Relaxed point defects in MgZr3N (Pm-3m)

Each is one defect in a periodic cell, named by the atoms that it adds and removes. Nearby atoms may have rearranged, and its site needn't be the most stable one. Unless it was free, the lattice is the bulk crystal's, which may come from another functional.

One Mg vacancy (Mg9N10Zr30), relaxed in r2SCAN:
49
Lattice="9.0367 0 -4.5184 4.5184 0 9.0367 0 -9.0367 4.5184" pbc="T T T"
Zr 9.038 -2.255 -2.261
N 6.791 -2.245 -2.272
Zr 6.783 0.001 -2.259
Zr 6.779 -6.778 0
Mg 4.518 -4.518 0
Mg 9.039 -4.514 -0.005
Zr 2.258 -2.259 0
Zr 6.781 -2.255 -0.003
Mg 4.521 0 -0.007
N 6.79 -6.791 2.246
N 2.247 -2.246 2.247
N 2.246 -6.791 2.272
Zr 4.518 -6.776 2.259
Zr 9.039 -6.778 2.257
Zr 2.26 -4.519 2.258
Zr 6.778 -4.52 2.259
Zr 4.515 -2.259 2.256
N 6.778 -2.259 2.258
Zr 9.04 -2.255 2.26
N 11.308 -2.246 2.271
Zr 2.258 0 2.253
Zr 6.778 0 2.259
Zr 11.297 0 2.265
Mg 9.044 -9.035 4.521
Zr 2.258 -6.779 4.517
Zr 6.78 -6.777 4.516
Zr 11.297 -6.779 4.518
Mg 4.512 -4.519 4.522
Mg 9.043 -4.518 4.515
Zr 2.258 -2.257 4.518
Zr 6.775 -2.259 4.521
Zr 11.297 -2.258 4.52
Mg 4.511 -0.002 4.516
Mg 9.034 0 4.525
N 2.247 -6.791 6.766
Zr 4.515 -6.781 6.777
N 6.777 -6.778 6.778
Zr 9.04 -6.778 6.78
N 11.308 -6.79 6.789
Zr 2.259 -4.518 6.778
Zr 6.777 -4.517 6.777
Zr 11.296 -4.518 6.779
Zr 4.516 -2.259 6.78
Zr 9.037 -2.26 6.778
N 6.765 -2.246 6.791
Zr 6.772 -0.001 6.778
Zr 6.774 -6.782 9.04
Mg 4.517 -4.522 9.041
Zr 4.517 -6.782 11.297
